Relaxed point defects in Ba6La2Fe4O15 (Cc)

Each is one defect in a periodic cell, named by the atoms that it adds and removes. Nearby atoms may have rearranged, and its site needn't be the most stable one. Unless it was free, the lattice is the bulk crystal's, which may come from another functional.

One interstitial As atom (AsBa24Fe16La8O60, net moment 39 μB), relaxed in r2SCAN+U with the lattice free:
109
Lattice="12.0229 0.0033 0.0339 5.9789 -10.2746 7.1741 -0.0059 -20.5878 -0.0503" pbc="T T T"
Ba 12.019 -20.531 -0.002
O 1.507 -16.433 -0.017
Ba 12.088 -13.716 0.175
Ba 6.068 -3.458 0.206
As 4.56 -8.111 0.769
O 4.484 -18.114 1.023
La 5.941 -20.177 1.132
O 7.45 -18.17 1.065
O 1.342 -7.847 1.136
O 10.477 -7.804 1.062
Ba 8.65 -15.744 1.186
La 3.422 -15.586 1.188
O 5.934 -15.46 1.184
La 11.964 -9.874 1.175
Ba 2.658 -5.453 1.216
La 9.476 -5.292 1.205
O 11.968 -5.118 1.195
O 12.415 -22.563 1.574
O 1.622 -19.417 1.648
O 6.452 -12.317 1.643
O 10.134 -19.843 1.686
O 7.719 -9.263 1.673
O 4.129 -9.692 2.007
Ba 3.088 -22.432 2.335
O 5.974 -22.311 2.328
Fe 8.734 -18.823 2.33
Fe 3.209 -18.743 2.313
Ba 9.155 -12.141 2.347
Ba 8.844 -22.329 2.395
O 10.583 -14.553 2.444
O 13.46 -14.524 2.384
Fe 6.084 -13.965 2.396
Ba 2.811 -12.043 2.432
O 12.007 -12.025 2.36
Fe 2.676 -8.469 2.403
Fe 9.246 -8.476 2.356
O 7.5 -4.184 2.422
Fe 12.115 -3.629 2.42
Ba 12.154 -16.974 2.477
O 4.61 -4.311 2.5
Ba 6.404 -6.597 2.721
O 10.477 -24.415 3.226
O 3.038 -17.112 3.197
O 4.437 -14.132 3.232
O 4.275 -19.982 3.261
O 7.514 -19.909 3.296
O 10.304 -9.698 3.326
O 13.488 -9.626 3.331
O 9.033 -6.857 3.274
Fe 6.001 -23.97 3.413
O 9.262 -17.364 3.4
Fe 12.009 -13.7 3.433
O 13.557 -24.663 3.51
O 7.514 -14.425 3.536
Ba 12.004 -20.543 3.57
Ba 6.092 -10.321 3.62
Ba 5.909 -17.079 3.698
O 14.975 -7.067 3.652
Ba 12.036 -6.862 3.751
O 4.478 -23.076 4.605
O 10.468 -12.771 4.642
O 7.458 -22.97 4.724
La 5.901 -21.02 4.706
La 9.394 -15.266 4.745
O 5.933 -25.641 4.844
La 15.409 -25.584 4.774
Ba 8.676 -25.38 4.806
O 11.93 -15.38 4.8
Ba 14.64 -15.121 4.829
O 13.481 -12.693 4.768
La 11.949 -10.725 4.765
O 12.553 -18.398 4.983
O 6.464 -8.174 5.147
O 13.722 -21.64 5.161
O 10.16 -21.386 5.241
O 7.625 -11.411 5.354
O 16.17 -11.051 5.357
Ba 8.602 -18.844 5.645
Ba 9.123 -29.003 5.916
O 13.393 -26.607 5.927
Ba 12.109 -24.269 5.938
Fe 15.225 -22.428 5.903
O 5.892 -18.854 5.867
O 7.375 -16.349 5.878
O 11.963 -8.562 5.93
Fe 6.065 -27.181 6.012
Fe 8.748 -22.308 6.008
Ba 15.114 -18.717 5.955
Fe 12.089 -16.907 5.98
Ba 6.112 -13.864 6.011
Fe 9.216 -12.134 5.953
Ba 14.79 -8.549 5.976
O 10.546 -26.588 6.052
O 16.539 -16.288 6.102
Fe 14.766 -12.035 6.06
O 10.28 -16.767 6.561
O 14.851 -24.039 6.739
O 16.387 -27.097 6.77
O 8.93 -13.764 6.794
O 16.298 -21.259 6.924
O 7.515 -21.216 6.919
O 10.292 -10.931 6.932
Fe 11.99 -27.477 6.982
Fe 5.98 -17.171 6.977
O 13.529 -10.963 6.992
O 9.243 -23.774 7.089
Ba 12.149 -20.808 7.1
O 15.278 -13.499 7.133
O 13.461 -16.363 7.166
